Relaxed structures: I41/amd YPO4(100) on P3121 BaZnO2(10-10)

1 cell of YPO4(100) on 1 of BaZnO2(10-10), with [001] along [1-210]; the film is strained by −2.3% and −2.6% in the plane and +1.4% along its normal. The learned potential PET-MAD placed the film on the substrate, for up to three pairs of terminations. DFT then relaxed up to 6 Å on each side of the interface, with the rest of the substrate held and the rest of the film rigid, and the same atoms of each slab alone.

The interface (12 Ba, 72 O, 12 P, 12 Y and 12 Zn atoms), relaxed in r2SCAN+rVV10:
120
Lattice="5.8628 0 0 0 6.7012 0 0 0 53.76" pbc="T T F"
Ba 0.861 4.152 6.99
O 4.23 4.737 7.029
O 5.412 1.936 7.689
Zn 1.092 1.004 7.959
Zn 4.059 3.288 8.263
O 2.418 2.29 8.447
Ba 3.96 6.571 8.657
O 1.3 6.035 8.768
O 4.948 4.135 9.904
Zn 0.445 5.524 10.458
Ba 0.842 2.341 10.596
O 5.129 0.277 11.15
O 1.328 4.746 12.003
Ba 3.945 4.467 12.246
Zn 4.147 1.117 12.595
O 2.423 1.955 12.635
O 5.354 2.512 13.422
Zn 1.215 3.351 13.462
Ba 1.014 0 13.812
O 4.259 6.423 14.054
O 2.112 4.189 14.935
Ba 3.836 2.234 15.567
Zn 3.432 5.584 15.567
O 2.112 0.278 16.2
O 4.259 4.746 17.081
Ba 1.014 4.467 17.323
Zn 1.215 1.117 17.672
O 5.354 1.955 17.713
O 2.423 2.512 18.499
Zn 4.147 3.351 18.54
Ba 3.945 0 18.889
O 1.328 6.423 19.131
O 5.044 4.189 20.012
Ba 0.904 2.234 20.645
Zn 0.501 5.584 20.645
O 5.002 0.288 21.189
O 1.251 4.829 22.24
Ba 3.871 4.459 22.262
Zn 4.023 1.088 22.595
O 2.428 2.111 22.863
O 5.394 2.477 23.314
Zn 1.13 3.475 23.721
Ba 0.778 0.084 24.043
O 4.066 6.327 23.999
Ba 3.762 2.367 25.325
O 1.833 4.242 25.444
Zn 3.189 5.743 25.597
O 2.112 0.554 26.115
O 4.865 4.314 26.845
O 4.65 0.591 26.987
Y 1.076 4.147 27.898
O 3.102 2.943 27.977
O 0.558 1.982 28.11
P 4.035 4.158 28.141
P 5.511 0.746 28.231
Y 2.556 0.773 28.235
O 3.036 5.307 28.226
O 0.596 6.261 28.402
O 4.996 4.065 29.302
O 4.557 0.861 29.422
O 2.036 0.845 30.445
O 1.611 4.086 30.381
O 3.517 2.949 31.624
P 2.537 4.127 31.6
Y 5.496 4.14 31.616
O 3.493 5.33 31.565
O 0.171 6.297 31.638
P 1.113 0.802 31.657
Y 4.038 0.79 31.664
O 0.15 1.987 31.692
O 2.058 0.79 32.854
O 1.642 4.138 32.854
O 4.573 0.789 33.896
O 4.989 4.139 33.896
Y 2.574 0.789 35.115
P 5.495 0.789 35.115
O 0.584 1.984 35.116
O 3.115 2.946 35.116
Y 1.126 4.139 35.114
P 4.068 4.14 35.115
O 3.115 5.333 35.114
O 0.585 6.296 35.114
O 4.574 0.787 36.334
O 4.989 4.14 36.334
O 2.058 0.788 37.376
O 1.642 4.14 37.376
P 1.137 0.789 38.595
Y 4.057 0.789 38.594
O 0.184 1.983 38.594
O 3.516 2.945 38.594
P 2.563 4.139 38.595
Y 5.506 4.14 38.595
O 3.515 5.334 38.596
O 0.184 6.297 38.596
O 2.058 0.79 39.814
O 1.642 4.138 39.814
O 4.573 0.789 40.856
O 4.989 4.139 40.856
Y 2.559 0.79 42.085
P 5.489 0.788 42.077
O 0.576 1.986 42.077
O 3.122 2.944 42.076
Y 1.14 4.14 42.085
P 4.073 4.14 42.075
O 3.122 5.336 42.072
O 0.577 6.294 42.073
O 4.559 0.785 43.292
O 5.001 4.143 43.292
O 1.979 0.786 44.333
O 1.72 4.142 44.333
Y 3.988 0.789 45.499
Y 5.571 4.14 45.497
P 1.131 0.789 45.637
O 0.131 1.966 45.65
P 2.566 4.139 45.639
O 3.567 2.964 45.65
O 3.566 5.316 45.656
O 0.131 6.314 45.655
O 2.116 0.791 46.771
O 1.579 4.137 46.773

The strained slab of I41/amd YPO4(100) alone (48 O, 12 P and 12 Y atoms), relaxed in r2SCAN+rVV10:
72
Lattice="5.8628 0 0 0 6.7012 0 0 0 33.6" pbc="T T F"
O 4.513 0.785 6.883
O 5.05 4.138 6.883
P 5.501 0.786 8.017
O 0.64 1.963 7.999
O 3.061 2.96 7.999
P 4.063 4.137 8.017
O 3.061 5.313 8.001
O 0.64 6.311 8.001
Y 2.642 0.786 8.154
Y 1.059 4.137 8.154
O 4.654 0.786 9.322
O 4.91 4.136 9.322
O 2.075 0.786 10.361
O 1.626 4.136 10.36
P 1.143 0.786 11.578
Y 4.074 0.786 11.572
O 0.191 1.983 11.576
O 3.511 2.939 11.575
P 2.559 4.136 11.578
Y 5.49 4.136 11.572
O 3.51 5.334 11.576
O 0.191 6.289 11.576
O 2.059 0.787 12.798
O 1.643 4.135 12.798
O 4.574 0.786 13.841
O 4.99 4.136 13.841
Y 2.575 0.786 15.059
P 5.496 0.785 15.059
O 0.585 1.98 15.06
O 3.116 2.943 15.06
Y 1.127 4.136 15.059
P 4.069 4.137 15.059
O 3.116 5.33 15.058
O 0.586 6.293 15.058
O 4.575 0.784 16.278
O 4.99 4.137 16.278
O 2.059 0.785 17.321
O 1.643 4.137 17.321
P 1.138 0.786 18.539
Y 4.058 0.786 18.539
O 0.185 1.98 18.538
O 3.517 2.942 18.538
P 2.564 4.136 18.539
Y 5.507 4.137 18.539
O 3.516 5.331 18.54
O 0.185 6.293 18.54
O 2.059 0.787 19.758
O 1.643 4.135 19.758
O 4.574 0.786 20.801
O 4.99 4.136 20.8
Y 2.56 0.787 22.029
P 5.49 0.785 22.021
O 0.577 1.982 22.021
O 3.123 2.941 22.021
Y 1.141 4.137 22.03
P 4.074 4.137 22.02
O 3.123 5.332 22.016
O 0.578 6.291 22.017
O 4.56 0.782 23.236
O 5.002 4.14 23.237
O 1.98 0.783 24.278
O 1.722 4.139 24.278
Y 3.989 0.786 25.443
Y 5.572 4.137 25.441
P 1.132 0.786 25.581
O 0.132 1.963 25.594
O 3.569 2.961 25.595
P 2.567 4.136 25.584
O 3.567 5.313 25.6
O 0.132 6.311 25.599
O 2.117 0.788 26.715
O 1.58 4.134 26.717

The interface (12 Ba, 72 O, 12 P, 12 Y and 12 Zn atoms), relaxed in r2SCAN+rVV10:
120
Lattice="5.8628 0 0 0 6.7012 0 0 0 56" pbc="T T F"
Ba 0.974 6.277 7.612
O 4.53 0.009 8.095
O 2.1 4.282 8.595
Ba 3.741 2.219 9.238
Zn 3.482 5.579 9.196
O 2.033 0.324 9.814
O 4.239 4.763 10.777
Ba 1.034 4.463 10.995
Zn 1.183 1.115 11.335
O 5.344 1.979 11.359
O 2.438 2.486 12.132
Zn 4.152 3.363 12.194
Ba 3.942 0.011 12.554
O 1.313 6.441 12.804
O 5.044 4.189 13.677
Ba 0.904 2.234 14.309
Zn 0.501 5.584 14.309
O 5.044 0.278 14.941
O 1.328 4.746 15.822
Ba 3.945 4.467 16.065
Zn 4.147 1.117 16.414
O 2.423 1.955 16.455
O 5.354 2.512 17.241
Zn 1.215 3.351 17.282
Ba 1.014 0 17.631
O 4.259 6.423 17.873
O 2.112 4.189 18.754
Ba 3.836 2.234 19.387
Zn 3.432 5.584 19.387
O 2.112 0.278 20.019
O 4.259 4.746 20.9
Ba 1.014 4.467 21.142
Zn 1.215 1.117 21.491
O 5.354 1.955 21.532
O 2.448 2.507 22.225
Zn 4.148 3.374 22.372
Ba 3.957 6.693 22.767
O 1.306 6.428 22.979
O 4.995 4.258 23.848
Ba 0.898 2.232 24.275
Zn 0.584 5.579 24.563
O 5.11 0.198 25.261
O 1.389 4.555 25.933
O 2.75 2.054 25.976
Ba 3.927 4.687 26.264
Zn 4.406 1.424 26.486
Zn 1.472 2.965 27.07
O 5.527 2.585 27.568
O 2.62 6.345 28.528
O 2.912 3.03 28.621
O 4.624 5.129 29.455
Y 5.051 2.922 29.685
P 3.611 6.278 29.678
O 4.579 0.765 29.753
P 2.126 2.982 29.929
O 1.13 4.146 29.939
Y 0.736 6.313 29.853
O 1.224 1.75 29.998
O 2.792 6.166 30.975
O 3.15 3.018 31.055
O 5.628 2.908 32.064
O 0.214 6.228 32.055
O 1.671 1.697 33.245
O 4.205 0.735 33.269
P 0.71 2.895 33.261
Y 3.665 2.895 33.296
O 1.672 4.089 33.279
O 4.203 5.051 33.298
Y 2.225 6.239 33.27
P 5.158 6.242 33.285
O 5.671 2.891 34.499
O 0.224 6.244 34.499
O 3.155 2.892 35.541
O 2.739 6.243 35.541
O 4.612 0.737 36.761
O 1.281 1.699 36.761
P 2.234 2.893 36.76
Y 5.154 2.892 36.76
O 1.281 4.086 36.759
O 4.614 5.049 36.759
Y 0.74 6.243 36.76
P 3.66 6.243 36.76
O 3.155 2.893 37.979
O 2.74 6.242 37.979
O 5.67 2.893 39.021
O 0.224 6.242 39.021
O 4.212 0.736 40.239
O 1.682 1.698 40.239
P 0.729 2.892 40.24
Y 3.671 2.893 40.24
O 1.681 4.087 40.241
O 4.212 5.049 40.241
Y 2.223 6.243 40.24
P 5.166 6.243 40.24
O 5.671 2.891 41.459
O 0.224 6.244 41.459
O 3.155 2.892 42.501
O 2.739 6.243 42.501
O 4.604 0.738 43.722
O 1.288 1.697 43.721
P 2.238 2.893 43.72
Y 5.169 2.893 43.73
O 1.288 4.088 43.717
O 4.606 5.047 43.718
Y 0.725 6.244 43.73
P 3.655 6.242 43.721
O 3.167 2.896 44.937
O 2.725 6.239 44.937
O 5.749 2.895 45.978
O 0.145 6.24 45.978
Y 3.737 2.893 47.142
Y 2.154 6.243 47.144
O 4.16 0.719 47.295
O 1.733 1.717 47.295
P 0.732 2.892 47.284
O 1.732 4.069 47.301
O 4.159 5.067 47.3
P 5.159 6.243 47.282
O 5.608 2.89 48.418
O 0.282 6.245 48.416

The interface (12 Ba, 72 O, 12 P, 12 Y and 12 Zn atoms), relaxed in r2SCAN+rVV10:
120
Lattice="5.8628 0 0 0 6.7012 0 0 0 56" pbc="T T F"
O 5.218 1.656 7.61
Zn 1.134 1.402 7.886
Zn 4.291 2.989 8.542
O 2.515 2.436 8.588
Ba 3.896 6.457 8.708
O 1.398 6.549 9.101
O 4.978 4.204 9.8
Zn 0.502 5.571 10.439
Ba 0.913 2.254 10.647
O 4.96 0.233 11.13
O 1.249 4.733 12.026
Ba 3.94 4.493 12.252
Zn 4.146 1.11 12.625
O 2.423 1.955 12.688
O 5.354 2.512 13.474
Zn 1.215 3.351 13.515
Ba 1.014 0 13.864
O 4.259 6.423 14.107
O 2.112 4.189 14.988
Ba 3.836 2.234 15.62
Zn 3.432 5.584 15.62
O 2.112 0.278 16.252
O 4.259 4.746 17.133
Ba 1.014 4.467 17.375
Zn 1.215 1.117 17.725
O 5.354 1.955 17.765
O 2.423 2.512 18.552
Zn 4.147 3.351 18.592
Ba 3.945 0 18.941
O 1.328 6.423 19.184
O 5.044 4.189 20.065
Ba 0.904 2.234 20.697
Zn 0.501 5.584 20.697
O 5.044 0.278 21.329
O 1.378 4.669 22.113
Ba 4.005 4.415 22.499
O 2.572 1.982 22.827
Zn 4.267 1.058 22.936
Zn 1.257 3.336 23.624
O 5.424 2.477 23.696
Ba 1.19 0.05 23.794
O 4.535 6.315 24.426
O 2.125 4.306 24.984
Zn 3.34 5.654 25.841
Ba 3.776 2.336 25.934
O 2.193 0.468 26.224
Ba 0.474 5.351 26.81
O 3.642 4.531 27.396
O 0.303 0.663 28.542
O 0.024 3.69 28.615
O 4.157 1.843 29.495
Y 3.789 4.075 29.517
P 5.187 0.722 29.706
O 1.694 5.203 29.692
O 4.255 6.21 29.79
Y 2.225 0.654 29.865
P 0.843 3.928 29.871
O 1.891 2.828 29.987
O 0.177 0.84 30.976
O 5.709 4.03 31.013
O 2.745 0.802 32.036
O 3.185 4.224 32.019
O 4.61 2.033 33.243
O 1.3 2.997 33.238
P 2.254 4.201 33.225
Y 5.156 4.189 33.247
O 1.277 5.389 33.227
Y 0.738 0.849 33.267
P 3.668 0.831 33.262
O 4.631 6.349 33.277
O 2.737 0.847 34.47
O 3.152 4.2 34.47
O 0.221 0.847 35.513
O 5.668 4.199 35.513
Y 2.22 0.848 36.731
P 5.163 0.849 36.732
O 4.21 2.042 36.73
O 1.68 3.004 36.73
P 0.726 4.199 36.731
Y 3.669 4.199 36.731
O 1.678 5.394 36.733
O 4.21 6.356 36.733
O 0.221 0.849 37.95
O 5.668 4.197 37.95
O 2.736 0.849 38.993
O 3.152 4.198 38.993
Y 0.737 0.849 40.211
P 3.658 0.848 40.211
O 4.61 2.043 40.213
O 1.278 3.005 40.213
P 2.232 4.199 40.212
Y 5.152 4.199 40.211
O 1.278 5.393 40.211
O 4.611 6.355 40.21
O 2.737 0.847 41.43
O 3.152 4.2 41.43
O 0.221 0.847 42.473
O 5.668 4.199 42.473
Y 2.235 0.849 43.702
P 5.167 0.849 43.692
O 4.216 2.044 43.688
O 1.672 3.003 43.69
P 0.721 4.198 43.693
Y 3.654 4.2 43.701
O 1.67 5.395 43.693
O 4.217 6.354 43.693
O 0.233 0.852 44.909
O 5.654 4.195 44.909
O 2.815 0.851 45.95
O 3.074 4.196 45.95
Y 0.803 0.849 47.114
Y 5.083 4.199 47.115
P 3.661 0.848 47.256
O 4.661 2.025 47.273
O 1.225 3.023 47.271
P 2.225 4.199 47.253
O 1.226 5.375 47.266
O 4.662 6.373 47.267
O 2.674 0.845 48.389
O 3.211 4.201 48.387
